Relaxed surfaces of Mn2FeGa2Al (P4/nmm)

Miller indices refer to the conventional cell with roughly a = 3.8 Å, c = 11.0 Å. A slab's termination, or an adsorbate's site, needn't be the most stable one. Unless it was free, the lattice is the bulk crystal's, which may come from another functional.

A (113) slab with OH added as an adsorbate (Al16Fe16Ga32HMn32O, net moment 0.4 μB), relaxed in r2SCAN with the first 48 atoms held:
98
Lattice="5.4412 0 0 0 27.5037 0 0 0 20.8801" pbc="T T F"
Ga 2.739 3.169 5.691
Ga 5.423 3.169 5.691
Ga 2.735 12.243 5.681
Ga 5.427 12.243 5.681
Ga 0.018 16.921 5.691
Ga 2.703 16.921 5.691
Ga 0.014 25.995 5.681
Ga 2.706 25.995 5.681
Mn 1.36 0.833 5.75
Mn 4.081 0.831 5.836
Al 2.74 7.686 5.824
Al 5.422 7.686 5.824
Mn 1.36 14.583 5.836
Mn 4.081 14.585 5.75
Al 0.019 21.437 5.824
Al 2.701 21.437 5.824
Mn 1.36 5.365 5.883
Mn 1.36 9.971 5.915
Mn 4.081 19.117 5.883
Mn 4.081 23.723 5.915
Fe 4.081 5.39 6.079
Fe 4.081 9.978 6.088
Fe 1.36 19.142 6.079
Fe 1.36 23.73 6.088
Ga 0.011 1.539 8.02
Ga 2.71 1.539 8.02
Ga 2.731 15.291 8.02
Ga 5.43 15.291 8.02
Fe 1.36 3.807 8.117
Mn 4.081 3.781 8.104
Al 0.008 6.096 8.097
Al 2.712 6.096 8.097
Fe 1.36 8.377 8.146
Mn 4.081 8.377 8.14
Ga 0.004 10.694 8.107
Ga 2.716 10.694 8.107
Mn 1.36 12.963 8.088
Mn 4.081 12.97 8.074
Mn 1.36 17.533 8.104
Fe 4.081 17.559 8.117
Al 2.729 19.848 8.097
Al 5.433 19.848 8.097
Mn 1.36 22.129 8.14
Fe 4.081 22.129 8.146
Ga 2.725 24.445 8.107
Ga 5.437 24.445 8.107
Mn 1.36 26.722 8.074
Mn 4.081 26.715 8.088
Mn 1.362 2.139 10.238
Fe 4.082 2.138 10.234
Al 2.73 4.419 10.283
Al 5.435 4.419 10.282
Mn 1.364 6.729 10.278
Fe 4.084 6.703 10.261
Ga 2.736 8.968 10.343
Ga 5.434 8.969 10.344
Mn 1.363 11.295 10.28
Mn 4.084 11.281 10.292
Ga 0.002 13.584 10.294
Ga 2.718 13.582 10.291
Fe 1.341 15.908 10.288
Mn 4.09 15.904 10.289
Al 0.006 18.201 10.255
Al 2.719 18.198 10.256
Fe 1.358 20.48 10.251
Mn 4.08 20.498 10.282
Mn 1.361 25.06 10.308
Mn 4.082 25.063 10.286
Ga 2.726 27.328 10.271
Ga 5.437 27.329 10.271
Ga 0.012 22.742 10.355
Ga 2.711 22.743 10.355
Fe 1.362 0.529 12.285
Fe 1.363 5.109 12.3
Fe 4.097 18.882 12.291
Fe 4.063 14.245 12.359
Mn 1.372 18.93 12.435
Mn 4.083 0.536 12.472
Mn 4.084 5.133 12.495
Mn 1.376 9.641 12.525
Mn 1.421 14.248 12.497
Al 2.725 16.652 12.472
Mn 4.085 23.444 12.532
Al 0.023 2.821 12.555
Al 2.702 2.821 12.555
Mn 4.088 9.641 12.608
Ga 0.011 11.937 12.627
Al 5.44 16.708 12.593
Mn 1.365 23.438 12.633
Ga 0.024 7.324 12.681
Ga 2.708 7.324 12.683
Ga 2.751 11.958 12.723
Ga 2.746 21.111 12.676
Ga 5.431 21.105 12.688
Ga 0.015 25.774 12.701
Ga 2.71 25.775 12.7
O 5.421 15.236 13.731
H 5.322 15.232 14.688

A (113) slab with OH added as an adsorbate (Al16Fe16Ga32HMn32O, net moment 0.6 μB), relaxed in r2SCAN with the first 48 atoms held:
98
Lattice="5.4412 0 0 0 27.5037 0 0 0 20.8801" pbc="T T F"
Ga 2.739 3.169 5.691
Ga 5.423 3.169 5.691
Ga 2.735 12.243 5.681
Ga 5.427 12.243 5.681
Ga 0.018 16.921 5.691
Ga 2.703 16.921 5.691
Ga 0.014 25.995 5.681
Ga 2.706 25.995 5.681
Mn 1.36 0.833 5.75
Mn 4.081 0.831 5.836
Al 2.74 7.686 5.824
Al 5.422 7.686 5.824
Mn 1.36 14.583 5.836
Mn 4.081 14.585 5.75
Al 0.019 21.437 5.824
Al 2.701 21.437 5.824
Mn 1.36 5.365 5.883
Mn 1.36 9.971 5.915
Mn 4.081 19.117 5.883
Mn 4.081 23.723 5.915
Fe 4.081 5.39 6.079
Fe 4.081 9.978 6.088
Fe 1.36 19.142 6.079
Fe 1.36 23.73 6.088
Ga 0.011 1.539 8.02
Ga 2.71 1.539 8.02
Ga 2.731 15.291 8.02
Ga 5.43 15.291 8.02
Fe 1.36 3.807 8.117
Mn 4.081 3.781 8.104
Al 0.008 6.096 8.097
Al 2.712 6.096 8.097
Fe 1.36 8.377 8.146
Mn 4.081 8.377 8.14
Ga 0.004 10.694 8.107
Ga 2.716 10.694 8.107
Mn 1.36 12.963 8.088
Mn 4.081 12.97 8.074
Mn 1.36 17.533 8.104
Fe 4.081 17.559 8.117
Al 2.729 19.848 8.097
Al 5.433 19.848 8.097
Mn 1.36 22.129 8.14
Fe 4.081 22.129 8.146
Ga 2.725 24.445 8.107
Ga 5.437 24.445 8.107
Mn 1.36 26.722 8.074
Mn 4.081 26.715 8.088
Fe 4.08 2.149 10.235
Mn 1.36 2.151 10.238
Mn 4.08 15.904 10.239
Al 2.728 4.43 10.285
Al 5.433 4.43 10.285
Mn 1.36 6.74 10.275
Fe 4.08 6.713 10.26
Ga 2.731 8.979 10.349
Mn 1.359 11.311 10.291
Mn 4.08 11.299 10.31
Ga 0.001 13.58 10.257
Ga 2.718 13.578 10.252
Fe 1.378 15.906 10.267
Al 0.017 18.186 10.296
Al 2.723 18.178 10.288
Fe 1.365 20.465 10.267
Mn 4.08 20.499 10.284
Ga 2.71 22.756 10.347
Mn 1.36 25.071 10.302
Mn 4.082 25.075 10.282
Ga 2.725 27.34 10.27
Ga 5.437 27.341 10.271
Ga 5.429 8.977 10.35
Ga 0.014 22.741 10.357
Fe 1.361 0.551 12.284
Fe 1.36 5.128 12.302
Fe 4.087 14.235 12.275
Fe 4.129 18.923 12.342
Mn 1.355 14.223 12.437
Mn 4.081 0.557 12.466
Mn 4.081 5.151 12.499
Mn 1.36 9.669 12.529
Al 0 16.476 12.456
Mn 1.352 18.956 12.54
Mn 4.084 23.485 12.526
Al 0.021 2.838 12.557
Al 2.7 2.838 12.558
Mn 4.08 9.663 12.618
Al 2.759 16.383 12.572
Ga 2.738 21.194 12.617
Mn 1.361 23.488 12.62
Ga 0.018 7.341 12.683
Ga 2.701 7.342 12.685
Ga 2.733 11.991 12.706
Ga 5.428 11.987 12.703
Ga 5.43 21.162 12.692
Ga 0.012 25.803 12.699
Ga 2.709 25.802 12.699
O 2.713 17.867 13.695
H 2.829 17.84 14.649

A (113) slab with OH added as an adsorbate (Al16Fe16Ga32HMn32O, net moment 0.2 μB), relaxed in r2SCAN with the first 48 atoms held:
98
Lattice="5.4412 0 0 0 27.5037 0 0 0 20.8801" pbc="T T F"
Ga 2.739 3.169 5.691
Ga 5.423 3.169 5.691
Ga 2.735 12.243 5.681
Ga 5.427 12.243 5.681
Ga 0.018 16.921 5.691
Ga 2.703 16.921 5.691
Ga 0.014 25.995 5.681
Ga 2.706 25.995 5.681
Mn 1.36 0.833 5.75
Mn 4.081 0.831 5.836
Al 2.74 7.686 5.824
Al 5.422 7.686 5.824
Mn 1.36 14.583 5.836
Mn 4.081 14.585 5.75
Al 0.019 21.437 5.824
Al 2.701 21.437 5.824
Mn 1.36 5.365 5.883
Mn 1.36 9.971 5.915
Mn 4.081 19.117 5.883
Mn 4.081 23.723 5.915
Fe 4.081 5.39 6.079
Fe 4.081 9.978 6.088
Fe 1.36 19.142 6.079
Fe 1.36 23.73 6.088
Ga 0.011 1.539 8.02
Ga 2.71 1.539 8.02
Ga 2.731 15.291 8.02
Ga 5.43 15.291 8.02
Fe 1.36 3.807 8.117
Mn 4.081 3.781 8.104
Al 0.008 6.096 8.097
Al 2.712 6.096 8.097
Fe 1.36 8.377 8.146
Mn 4.081 8.377 8.14
Ga 0.004 10.694 8.107
Ga 2.716 10.694 8.107
Mn 1.36 12.963 8.088
Mn 4.081 12.97 8.074
Mn 1.36 17.533 8.104
Fe 4.081 17.559 8.117
Al 2.729 19.848 8.097
Al 5.433 19.848 8.097
Mn 1.36 22.129 8.14
Fe 4.081 22.129 8.146
Ga 2.725 24.445 8.107
Ga 5.437 24.445 8.107
Mn 1.36 26.722 8.074
Mn 4.081 26.715 8.088
Mn 1.36 2.146 10.239
Fe 4.081 2.145 10.234
Mn 4.081 15.874 10.225
Fe 1.36 20.478 10.239
Al 2.728 4.427 10.284
Al 5.433 4.427 10.284
Mn 1.36 6.735 10.276
Fe 4.081 6.709 10.259
Mn 1.36 11.278 10.274
Mn 4.081 11.299 10.313
Ga 0.022 13.566 10.257
Ga 2.698 13.566 10.257
Fe 1.36 15.92 10.343
Al 0.003 18.181 10.284
Al 2.717 18.181 10.283
Mn 4.081 20.487 10.288
Mn 1.36 25.059 10.308
Mn 4.081 25.064 10.286
Ga 2.725 27.333 10.271
Ga 5.436 27.333 10.271
Ga 2.734 8.974 10.359
Ga 5.427 8.974 10.359
Ga 0.01 22.738 10.357
Ga 2.71 22.738 10.357
Fe 4.081 14.237 12.199
Fe 1.36 0.541 12.283
Fe 1.36 5.124 12.303
Fe 4.081 18.909 12.329
Mn 1.36 18.989 12.421
Mn 4.081 0.547 12.468
Mn 4.081 5.147 12.5
Mn 1.36 9.674 12.54
Mn 1.36 14.233 12.515
Mn 4.081 23.462 12.54
Al 0.02 2.832 12.556
Al 2.7 2.832 12.557
Mn 4.081 9.658 12.639
Al 2.788 16.612 12.552
Al 5.374 16.612 12.552
Mn 1.36 23.46 12.642
Ga 0.02 7.34 12.684
Ga 2.701 7.34 12.684
Ga 2.741 11.994 12.701
Ga 5.421 11.994 12.7
Ga 2.747 21.133 12.694
Ga 5.415 21.133 12.694
Ga 0.012 25.789 12.703
Ga 2.709 25.789 12.703
O 1.361 16.138 13.783
H 1.361 16.253 14.742
